Relaxed structures from a DFT study of Co on Al's site at the antiphase boundary on (110) in NiAl (Pm-3m)

They can include metastable forms and reference structures, such as a clean host or a free molecule. Learned potentials proposed many of the starting structures, and made any amorphous part.

A guest at one site (Al71CoNi72, net moment 2.4 μB), relaxed in r2SCAN:
144
Lattice="0 8.1003 0 -8.5917 0 0 -1.4319 -2.842 24.3886" pbc="T T T"
Al -7.165 0.429 0.967
Al -4.299 0.414 0.954
Al -1.438 0.414 0.953
Ni -8.596 2.441 0.957
Ni -5.734 2.441 0.956
Ni -2.869 2.442 0.968
Al -7.165 4.453 0.966
Al -4.3 4.468 0.953
Al -1.438 4.469 0.954
Ni -8.59 6.492 0.956
Ni -5.74 6.492 0.956
Ni -2.869 6.492 0.959
Ni -8.596 0.412 2.98
Ni -5.733 0.41 2.98
Ni -2.868 0.417 2.979
Co -7.165 2.44 2.98
Al -4.318 2.44 2.979
Al -1.42 2.441 2.979
Ni -8.596 4.468 2.98
Ni -5.735 4.465 2.98
Ni -2.87 4.461 2.979
Al -7.165 6.491 2.979
Al -4.307 6.49 2.979
Al -1.43 6.491 2.979
Al -7.165 0.437 4.995
Al -4.3 0.421 5.008
Al -1.439 0.421 5.008
Ni -8.599 2.449 5
Ni -5.731 2.448 4.999
Ni -2.869 2.448 4.988
Al -7.165 4.46 4.995
Al -4.299 4.475 5.008
Al -1.439 4.475 5.008
Ni -8.591 6.499 4.999
Ni -5.74 6.498 5
Ni -2.869 6.498 4.997
Ni -8.594 0.435 7.036
Ni -5.736 0.435 7.036
Ni -2.87 0.436 7.039
Al -7.165 2.454 7.025
Al -4.304 2.454 7.015
Al -1.434 2.454 7.014
Ni -8.595 4.486 7.035
Ni -5.737 4.486 7.036
Ni -2.869 4.485 7.04
Al -7.165 6.504 7.022
Al -4.3 6.504 7.023
Al -1.438 6.504 7.023
Ni -8.599 2.432 9.049
Ni -5.731 2.432 9.049
Ni -2.869 2.432 9.043
Al -7.165 0.407 9.063
Al -4.302 0.407 9.062
Al -1.436 0.407 9.062
Al -7.165 4.457 9.063
Al -4.302 4.458 9.061
Al -1.437 4.457 9.061
Ni -8.597 6.482 9.05
Ni -5.734 6.482 9.05
Ni -2.869 6.482 9.052
Al -7.165 2.43 11.035
Al -4.3 2.43 11.035
Al -1.438 2.43 11.035
Al -7.165 6.48 11.037
Al -4.301 6.481 11.037
Al -1.437 6.48 11.036
Ni -8.597 0.399 11.07
Ni -5.732 0.399 11.07
Ni -2.868 0.399 11.069
Ni -8.597 4.449 11.07
Ni -5.731 4.449 11.07
Ni -2.87 4.449 11.069
Ni -7.164 -0.377 13.197
Ni -4.301 -0.376 13.197
Ni -1.437 -0.377 13.198
Al -8.596 1.642 13.232
Al -5.732 1.642 13.232
Al -2.868 1.642 13.231
Ni -7.165 3.674 13.195
Ni -4.3 3.674 13.197
Ni -1.437 3.674 13.195
Al -8.596 5.692 13.232
Al -5.732 5.692 13.232
Al -2.869 5.692 13.232
Al -8.596 -0.386 15.206
Al -5.732 -0.386 15.206
Al -2.868 -0.386 15.206
Ni -7.164 1.64 15.218
Ni -4.299 1.64 15.219
Ni -1.437 1.64 15.219
Al -8.596 3.665 15.204
Al -5.733 3.664 15.204
Al -2.868 3.665 15.205
Ni -7.164 5.69 15.219
Ni -4.3 5.689 15.22
Ni -1.436 5.689 15.219
Ni -7.164 -0.415 17.234
Ni -4.3 -0.415 17.235
Ni -1.436 -0.415 17.235
Al -8.596 1.617 17.246
Al -5.732 1.616 17.246
Al -2.869 1.616 17.247
Ni -7.163 3.635 17.232
Ni -4.3 3.635 17.232
Ni -1.437 3.635 17.231
Al -8.596 5.667 17.246
Al -5.732 5.668 17.247
Al -2.869 5.667 17.246
Al -8.596 -0.403 19.265
Al -5.731 -0.403 19.266
Al -2.869 -0.403 19.266
Ni -7.164 1.622 19.274
Ni -4.301 1.622 19.275
Ni -1.437 1.622 19.274
Al -8.596 3.647 19.262
Al -5.733 3.647 19.263
Al -2.868 3.647 19.263
Ni -7.164 5.672 19.274
Ni -4.3 5.672 19.275
Ni -1.437 5.672 19.274
Al -8.597 -2.423 21.294
Al -5.733 -2.423 21.296
Al -2.868 -2.423 21.296
Ni -7.163 -0.396 21.292
Ni -4.301 -0.396 21.299
Ni -1.439 -0.396 21.292
Al -8.597 1.628 21.294
Al -5.734 1.628 21.296
Al -2.868 1.628 21.296
Ni -7.165 3.655 21.29
Ni -4.301 3.654 21.289
Ni -1.436 3.654 21.289
Ni -7.167 -2.425 23.319
Ni -4.301 -2.424 23.315
Ni -1.433 -2.425 23.318
Al -8.596 -0.399 23.316
Al -5.736 -0.399 23.328
Al -2.865 -0.399 23.328
Ni -7.168 1.626 23.318
Ni -4.3 1.625 23.315
Ni -1.433 1.626 23.318
Al -8.597 3.651 23.32
Al -5.732 3.651 23.319
Al -2.869 3.651 23.319

A guest at one site (Al71CoNi72, net moment 2.2 μB), relaxed in r2SCAN:
144
Lattice="0 8.1003 0 -8.5917 0 0 -1.4319 -2.842 24.3886" pbc="T T T"
Al -7.164 0.415 0.954
Al -4.3 0.415 0.955
Al -1.437 0.415 0.954
Ni -8.597 2.44 0.958
Ni -5.733 2.44 0.957
Ni -2.869 2.44 0.959
Al -7.165 4.465 0.955
Al -4.301 4.465 0.955
Al -1.437 4.465 0.955
Ni -8.598 6.491 0.957
Ni -5.732 6.49 0.957
Ni -2.869 6.491 0.957
Ni -8.598 0.408 2.98
Ni -5.732 0.408 2.98
Ni -2.868 0.407 2.981
Al -7.164 2.435 2.982
Al -4.3 2.435 2.983
Al -1.438 2.435 2.983
Ni -8.598 4.458 2.984
Ni -5.732 4.458 2.984
Ni -2.869 4.457 2.985
Al -7.165 6.484 2.98
Al -4.301 6.484 2.981
Al -1.437 6.483 2.981
Al -7.165 0.409 5.007
Al -4.301 0.41 5.012
Al -1.437 0.41 5.012
Ni -8.598 2.434 5.002
Ni -5.731 2.434 5.002
Ni -2.869 2.436 5.01
Al -7.165 4.46 5.013
Al -4.303 4.459 5.018
Al -1.436 4.459 5.018
Ni -8.597 6.486 5.002
Ni -5.732 6.486 5.002
Ni -2.869 6.484 5.001
Ni -8.591 0.412 7.042
Ni -5.739 0.411 7.042
Ni -2.87 0.417 7.04
Al -7.164 2.432 7.019
Al -4.307 2.433 7.037
Al -1.431 2.433 7.036
Al -7.165 6.483 7.028
Al -4.3 6.481 7.027
Al -1.438 6.481 7.027
Ni -8.588 4.463 7.058
Ni -5.743 4.463 7.058
Ni -2.869 4.459 7.053
Ni -8.578 2.407 9.043
Ni -5.754 2.406 9.044
Ni -8.589 6.458 9.043
Ni -5.742 6.457 9.043
Al -7.165 0.395 9.092
Al -4.299 0.382 9.061
Al -1.44 0.382 9.06
Ni -2.869 2.412 9.057
Al -7.165 4.414 9.104
Al -4.31 4.432 9.079
Al -1.429 4.432 9.08
Ni -2.869 6.449 9.05
Al -4.319 2.41 11.026
Al -1.42 2.411 11.026
Al -4.308 6.449 11.034
Al -1.43 6.45 11.035
Al -7.166 6.456 11.039
Ni -8.627 0.356 11.062
Ni -5.702 0.353 11.064
Ni -2.869 0.383 11.067
Co -7.165 2.338 11.114
Ni -8.57 4.405 11.111
Ni -5.76 4.403 11.111
Ni -2.869 4.432 11.077
Ni -7.165 -0.352 13.182
Ni -4.301 -0.359 13.193
Ni -1.435 -0.359 13.194
Al -8.559 1.689 13.177
Al -5.77 1.688 13.176
Al -2.868 1.658 13.215
Ni -4.296 3.684 13.194
Ni -1.441 3.685 13.194
Ni -7.164 3.752 13.243
Al -8.603 5.72 13.24
Al -5.725 5.721 13.24
Al -2.869 5.71 13.232
Al -8.596 -0.357 15.193
Al -5.732 -0.357 15.192
Al -2.868 -0.354 15.196
Ni -7.164 1.66 15.214
Ni -4.319 1.667 15.188
Ni -1.417 1.666 15.189
Al -8.598 3.691 15.208
Al -5.731 3.692 15.208
Al -2.868 3.683 15.201
Ni -7.164 5.722 15.222
Ni -4.293 5.717 15.223
Ni -1.443 5.717 15.223
Ni -7.164 -0.396 17.218
Ni -4.298 -0.389 17.222
Ni -1.438 -0.39 17.223
Al -8.598 1.637 17.237
Al -5.731 1.637 17.237
Al -2.868 1.639 17.225
Ni -7.164 3.655 17.237
Ni -4.3 3.656 17.227
Ni -1.436 3.656 17.227
Al -8.597 5.689 17.245
Al -5.731 5.689 17.245
Al -2.869 5.688 17.247
Al -8.596 -0.388 19.256
Al -5.732 -0.388 19.256
Al -2.868 -0.388 19.257
Ni -7.164 1.636 19.265
Ni -4.299 1.636 19.262
Ni -1.438 1.636 19.262
Al -8.597 3.661 19.261
Al -5.731 3.661 19.261
Al -2.869 3.661 19.259
Ni -7.165 5.688 19.271
Ni -4.3 5.687 19.273
Ni -1.438 5.687 19.273
Al -8.596 -2.413 21.292
Al -5.733 -2.413 21.291
Al -2.869 -2.413 21.292
Ni -7.165 -0.385 21.286
Ni -4.301 -0.387 21.287
Ni -1.437 -0.386 21.287
Al -8.597 1.637 21.288
Al -5.732 1.637 21.287
Al -2.869 1.636 21.287
Ni -7.164 3.664 21.291
Ni -4.3 3.663 21.29
Ni -1.437 3.664 21.289
Ni -7.164 -2.421 23.315
Ni -4.301 -2.42 23.316
Ni -1.437 -2.421 23.316
Al -8.596 -0.395 23.316
Al -5.733 -0.395 23.316
Al -2.869 -0.395 23.316
Ni -7.164 1.63 23.313
Ni -4.3 1.63 23.313
Ni -1.437 1.63 23.313
Al -8.597 3.655 23.317
Al -5.733 3.655 23.317
Al -2.869 3.655 23.317

A guest at one site (Al71CoNi72, net moment 2.5 μB), relaxed in r2SCAN:
144
Lattice="0 8.1003 0 -8.5917 0 0 -1.4319 -2.842 24.3886" pbc="T T T"
Al -7.164 0.418 0.956
Al -4.3 0.418 0.957
Al -1.438 0.418 0.957
Ni -8.597 2.443 0.959
Ni -5.731 2.443 0.959
Ni -2.869 2.444 0.96
Al -7.164 4.468 0.952
Al -4.301 4.468 0.953
Al -1.436 4.468 0.953
Ni -8.597 6.493 0.96
Ni -5.732 6.493 0.96
Ni -2.868 6.494 0.96
Ni -8.599 0.416 2.982
Ni -5.73 0.416 2.982
Ni -2.868 0.417 2.989
Al -7.164 2.443 2.981
Al -4.301 2.443 2.983
Al -1.435 2.443 2.983
Ni -8.596 4.466 2.977
Ni -5.733 4.467 2.977
Ni -2.869 4.467 2.976
Al -7.164 6.493 2.982
Al -4.301 6.494 2.984
Al -1.436 6.493 2.984
Al -7.165 0.425 5.009
Al -4.306 0.425 5.022
Al -1.432 0.425 5.022
Ni -2.868 2.448 4.998
Ni -8.593 2.451 5.002
Ni -5.736 2.451 5.002
Al -7.165 4.475 5.009
Al -4.3 4.474 5.008
Al -1.438 4.475 5.009
Ni -8.593 6.501 5.002
Ni -5.735 6.501 5.003
Ni -2.869 6.501 4.998
Al -7.165 2.443 7.033
Al -4.299 2.453 7.023
Al -1.438 2.454 7.023
Ni -8.591 4.484 7.039
Ni -5.738 4.484 7.039
Ni -2.869 4.482 7.042
Al -7.165 6.513 7.036
Al -4.298 6.501 7.022
Al -1.439 6.501 7.022
Ni -8.59 0.433 7.054
Ni -5.739 0.432 7.053
Ni -2.869 0.433 7.054
Ni -8.594 2.432 9.048
Ni -5.738 2.431 9.049
Ni -2.87 2.426 9.049
Ni -8.598 6.474 9.047
Ni -5.733 6.473 9.048
Ni -2.869 6.483 9.048
Co -7.164 0.4 9.076
Al -4.316 0.404 9.07
Al -1.422 0.405 9.069
Al -7.165 4.454 9.063
Al -4.307 4.453 9.063
Al -1.431 4.453 9.063
Al -7.166 2.417 11.025
Al -4.299 2.431 11.036
Al -1.44 2.43 11.036
Al -7.165 6.493 11.025
Al -4.299 6.476 11.035
Al -1.44 6.477 11.035
Ni -8.595 0.398 11.074
Ni -5.736 0.398 11.075
Ni -2.87 0.398 11.067
Ni -8.589 4.446 11.07
Ni -5.743 4.446 11.07
Ni -2.869 4.448 11.067
Ni -7.166 -0.377 13.196
Ni -4.307 -0.377 13.188
Ni -1.431 -0.377 13.188
Al -8.597 1.643 13.231
Al -5.732 1.644 13.231
Al -2.868 1.64 13.232
Ni -7.165 3.672 13.193
Ni -4.298 3.674 13.193
Ni -1.44 3.673 13.194
Al -8.594 5.691 13.228
Al -5.735 5.691 13.228
Al -2.868 5.694 13.231
Al -8.597 -0.386 15.204
Al -5.732 -0.386 15.203
Al -2.869 -0.386 15.198
Ni -7.164 1.639 15.219
Ni -4.301 1.639 15.217
Ni -1.436 1.639 15.217
Al -8.596 3.664 15.203
Al -5.732 3.664 15.203
Al -2.869 3.664 15.204
Ni -7.164 5.688 15.216
Ni -4.302 5.689 15.215
Ni -1.436 5.689 15.215
Ni -7.164 -0.415 17.23
Ni -4.299 -0.415 17.23
Ni -1.437 -0.415 17.231
Al -8.597 1.616 17.243
Al -5.732 1.616 17.243
Al -2.869 1.616 17.242
Ni -7.164 3.635 17.232
Ni -4.3 3.635 17.232
Ni -1.436 3.635 17.231
Al -8.597 5.667 17.243
Al -5.733 5.667 17.243
Al -2.869 5.667 17.242
Al -8.596 -0.403 19.261
Al -5.732 -0.403 19.261
Al -2.869 -0.403 19.261
Ni -7.165 1.623 19.27
Ni -4.3 1.623 19.271
Ni -1.437 1.623 19.27
Al -8.596 3.648 19.262
Al -5.732 3.648 19.262
Al -2.869 3.647 19.262
Ni -7.164 5.673 19.271
Ni -4.301 5.673 19.27
Ni -1.437 5.673 19.271
Al -8.596 -2.422 21.294
Al -5.733 -2.422 21.294
Al -2.869 -2.422 21.294
Ni -7.164 -0.394 21.289
Ni -4.3 -0.395 21.289
Ni -1.437 -0.395 21.289
Al -8.597 1.628 21.292
Al -5.733 1.628 21.292
Al -2.869 1.628 21.292
Ni -7.165 3.655 21.289
Ni -4.301 3.655 21.29
Ni -1.437 3.655 21.289
Ni -7.165 -2.423 23.318
Ni -4.3 -2.424 23.318
Ni -1.436 -2.423 23.318
Al -8.596 -0.398 23.317
Al -5.733 -0.399 23.317
Al -2.869 -0.398 23.318
Ni -7.163 1.627 23.315
Ni -4.3 1.627 23.315
Ni -1.438 1.627 23.315
Al -8.596 3.652 23.318
Al -5.732 3.653 23.318
Al -2.869 3.653 23.318

A guest at one site (Al71CoNi72, net moment 2.4 μB), relaxed in r2SCAN:
144
Lattice="0 8.1003 0 -8.5917 0 0 -1.4319 -2.842 24.3886" pbc="T T T"
Al -7.165 0.418 0.956
Al -4.301 0.418 0.957
Al -1.436 0.418 0.957
Ni -8.599 2.443 0.959
Ni -5.731 2.443 0.959
Ni -2.869 2.444 0.965
Al -7.165 4.468 0.955
Al -4.302 4.468 0.957
Al -1.436 4.469 0.957
Ni -8.596 6.493 0.955
Ni -5.733 6.493 0.956
Ni -2.869 6.494 0.955
Ni -8.593 0.416 2.981
Ni -5.736 0.416 2.982
Ni -2.869 0.416 2.978
Al -7.164 2.443 2.981
Al -4.304 2.443 2.99
Al -1.433 2.443 2.99
Ni -8.594 4.467 2.981
Ni -5.736 4.467 2.981
Ni -2.869 4.466 2.978
Al -7.165 6.493 2.982
Al -4.301 6.493 2.981
Al -1.436 6.493 2.981
Al -7.165 0.44 5.02
Al -4.299 0.424 5.008
Al -1.439 0.424 5.008
Ni -8.599 2.452 5.001
Ni -5.73 2.451 5.001
Ni -2.869 2.451 5.008
Al -7.165 4.461 5.021
Al -4.299 4.478 5.007
Al -1.439 4.478 5.007
Ni -8.588 6.502 4.999
Ni -5.741 6.502 5
Ni -2.868 6.501 5
Ni -8.594 0.437 7.04
Ni -5.735 0.434 7.04
Ni -2.869 0.44 7.041
Co -7.165 2.456 7.023
Al -4.316 2.454 7.025
Al -1.422 2.455 7.025
Ni -8.598 4.488 7.04
Ni -5.734 4.486 7.04
Ni -2.87 4.483 7.04
Al -7.165 6.504 7.024
Al -4.307 6.505 7.024
Al -1.431 6.506 7.024
Ni -8.593 2.43 9.049
Ni -5.739 2.429 9.049
Ni -2.87 2.429 9.042
Ni -8.592 6.478 9.048
Ni -5.74 6.477 9.049
Ni -2.87 6.479 9.046
Al -7.165 0.415 9.054
Al -4.301 0.402 9.066
Al -1.438 0.403 9.066
Al -7.165 4.442 9.052
Al -4.299 4.456 9.066
Al -1.439 4.456 9.066
Al -7.166 2.426 11.04
Al -4.305 2.426 11.028
Al -1.434 2.425 11.028
Al -7.166 6.476 11.032
Al -4.301 6.476 11.033
Al -1.438 6.477 11.034
Ni -8.592 0.393 11.071
Ni -5.738 0.394 11.071
Ni -2.869 0.395 11.072
Ni -8.594 4.445 11.069
Ni -5.736 4.445 11.07
Ni -2.868 4.442 11.074
Ni -7.165 -0.379 13.196
Ni -4.3 -0.379 13.194
Ni -1.437 -0.379 13.195
Al -8.597 1.639 13.232
Al -5.731 1.639 13.232
Al -2.868 1.642 13.228
Ni -7.165 3.671 13.197
Ni -4.303 3.671 13.193
Ni -1.434 3.671 13.194
Al -8.595 5.69 13.23
Al -5.733 5.691 13.231
Al -2.868 5.689 13.231
Al -8.596 -0.387 15.204
Al -5.732 -0.387 15.203
Al -2.868 -0.387 15.203
Ni -7.164 1.638 15.218
Ni -4.299 1.638 15.218
Ni -1.437 1.638 15.218
Al -8.597 3.663 15.203
Al -5.732 3.663 15.203
Al -2.869 3.663 15.201
Ni -7.164 5.688 15.219
Ni -4.3 5.689 15.218
Ni -1.436 5.689 15.218
Ni -7.163 -0.415 17.233
Ni -4.3 -0.414 17.231
Ni -1.436 -0.414 17.232
Al -8.596 1.617 17.244
Al -5.732 1.617 17.244
Al -2.869 1.617 17.244
Ni -7.164 3.636 17.231
Ni -4.299 3.636 17.231
Ni -1.437 3.636 17.231
Al -8.596 5.667 17.245
Al -5.732 5.667 17.244
Al -2.869 5.667 17.244
Al -8.596 -0.403 19.264
Al -5.732 -0.403 19.264
Al -2.868 -0.403 19.264
Ni -7.165 1.623 19.27
Ni -4.3 1.623 19.271
Ni -1.437 1.622 19.27
Al -8.596 3.647 19.263
Al -5.732 3.647 19.262
Al -2.868 3.647 19.262
Ni -7.164 5.672 19.27
Ni -4.301 5.673 19.272
Ni -1.437 5.672 19.27
Al -8.596 -2.422 21.293
Al -5.733 -2.421 21.294
Al -2.869 -2.421 21.293
Ni -7.165 -0.395 21.292
Ni -4.3 -0.395 21.293
Ni -1.437 -0.395 21.292
Al -8.597 1.629 21.293
Al -5.733 1.628 21.293
Al -2.869 1.628 21.294
Ni -7.164 3.656 21.289
Ni -4.3 3.655 21.29
Ni -1.438 3.655 21.289
Ni -7.164 -2.423 23.319
Ni -4.3 -2.423 23.318
Ni -1.437 -2.422 23.319
Al -8.597 -0.397 23.319
Al -5.732 -0.398 23.32
Al -2.87 -0.397 23.32
Ni -7.163 1.627 23.319
Ni -4.3 1.627 23.318
Ni -1.437 1.627 23.318
Al -8.597 3.652 23.316
Al -5.733 3.653 23.317
Al -2.868 3.653 23.317

A guest at one site (Al71CoNi72, net moment 2.4 μB), relaxed in r2SCAN:
144
Lattice="0 8.1003 0 -8.5917 0 0 -1.4319 -2.842 24.3886" pbc="T T T"
Co -7.164 0.418 0.955
Al -4.316 0.418 0.954
Al -1.421 0.419 0.954
Ni -8.597 2.446 0.955
Ni -5.734 2.444 0.955
Ni -2.87 2.44 0.955
Al -7.165 4.469 0.954
Al -4.308 4.468 0.954
Al -1.43 4.469 0.954
Ni -8.596 6.493 0.955
Ni -5.732 6.491 0.956
Ni -2.868 6.496 0.956
Ni -8.597 0.415 2.98
Ni -5.732 0.415 2.979
Ni -2.869 0.416 2.97
Al -7.164 2.428 2.965
Al -4.299 2.444 2.978
Al -1.438 2.444 2.978
Ni -8.59 4.465 2.98
Ni -5.74 4.465 2.98
Ni -2.869 4.465 2.978
Al -7.164 6.506 2.965
Al -4.299 6.49 2.979
Al -1.438 6.49 2.979
Al -7.165 0.424 5.008
Al -4.304 0.424 4.997
Al -1.434 0.424 4.997
Ni -8.593 2.449 4.996
Ni -5.736 2.449 4.996
Ni -2.869 2.448 4.999
Al -7.165 4.474 5.004
Al -4.301 4.474 5.006
Al -1.437 4.474 5.006
Ni -8.593 6.498 4.997
Ni -5.736 6.499 4.996
Ni -2.869 6.499 4.999
Ni -8.6 0.435 7.036
Ni -5.731 0.435 7.036
Ni -2.869 0.435 7.03
Al -7.165 2.454 7.023
Al -4.302 2.454 7.021
Al -1.436 2.453 7.021
Ni -8.597 4.485 7.039
Ni -5.734 4.485 7.039
Ni -2.869 4.485 7.04
Al -7.165 6.504 7.023
Al -4.302 6.504 7.021
Al -1.436 6.503 7.021
Ni -8.598 2.43 9.048
Ni -5.733 2.43 9.048
Ni -2.87 2.43 9.047
Ni -8.598 6.481 9.048
Ni -5.733 6.481 9.048
Ni -2.869 6.481 9.048
Al -7.165 0.405 9.063
Al -4.3 0.406 9.062
Al -1.438 0.406 9.062
Al -7.165 4.456 9.066
Al -4.301 4.456 9.065
Al -1.437 4.456 9.065
Al -7.165 2.429 11.035
Al -4.301 2.428 11.036
Al -1.438 2.428 11.036
Al -7.165 6.478 11.036
Al -4.301 6.479 11.036
Al -1.438 6.479 11.037
Ni -8.596 0.397 11.071
Ni -5.734 0.397 11.07
Ni -2.87 0.398 11.069
Ni -8.598 4.447 11.073
Ni -5.731 4.448 11.073
Ni -2.869 4.447 11.073
Ni -7.165 -0.378 13.196
Ni -4.299 -0.378 13.197
Ni -1.438 -0.378 13.196
Al -8.596 1.641 13.233
Al -5.733 1.64 13.233
Al -2.868 1.641 13.232
Ni -7.165 3.672 13.196
Ni -4.302 3.672 13.198
Ni -1.437 3.671 13.197
Al -8.597 5.691 13.234
Al -5.732 5.691 13.234
Al -2.868 5.69 13.234
Al -8.597 -0.386 15.206
Al -5.732 -0.387 15.206
Al -2.868 -0.387 15.206
Ni -7.163 1.639 15.22
Ni -4.3 1.639 15.22
Ni -1.437 1.639 15.219
Al -8.596 3.663 15.206
Al -5.733 3.664 15.207
Al -2.869 3.664 15.206
Ni -7.164 5.689 15.222
Ni -4.3 5.689 15.222
Ni -1.437 5.689 15.222
Ni -7.163 -0.415 17.235
Ni -4.3 -0.415 17.236
Ni -1.437 -0.415 17.235
Al -8.596 1.616 17.245
Al -5.733 1.616 17.246
Al -2.868 1.616 17.246
Ni -7.163 3.635 17.236
Ni -4.3 3.635 17.236
Ni -1.437 3.635 17.235
Al -8.596 5.667 17.248
Al -5.732 5.666 17.248
Al -2.87 5.667 17.249
Al -8.596 -0.404 19.265
Al -5.733 -0.404 19.267
Al -2.868 -0.404 19.267
Ni -7.165 1.621 19.271
Ni -4.301 1.622 19.27
Ni -1.437 1.621 19.27
Al -8.596 3.646 19.265
Al -5.733 3.647 19.267
Al -2.868 3.646 19.267
Ni -7.163 5.672 19.273
Ni -4.301 5.672 19.28
Ni -1.439 5.671 19.273
Al -8.596 -2.422 21.292
Al -5.736 -2.422 21.303
Al -2.865 -2.422 21.304
Ni -7.169 -0.394 21.293
Ni -4.3 -0.396 21.29
Ni -1.433 -0.395 21.293
Al -8.597 1.628 21.295
Al -5.733 1.628 21.294
Al -2.869 1.628 21.294
Ni -7.168 3.655 21.294
Ni -4.301 3.656 21.29
Ni -1.433 3.655 21.293
Ni -7.165 -2.423 23.317
Ni -4.3 -2.422 23.326
Ni -1.436 -2.422 23.318
Al -8.597 -0.411 23.329
Al -5.731 -0.396 23.316
Al -2.87 -0.395 23.316
Ni -7.171 1.628 23.315
Ni -4.3 1.628 23.317
Ni -1.429 1.628 23.315
Al -8.597 3.666 23.33
Al -5.731 3.651 23.317
Al -2.87 3.651 23.316
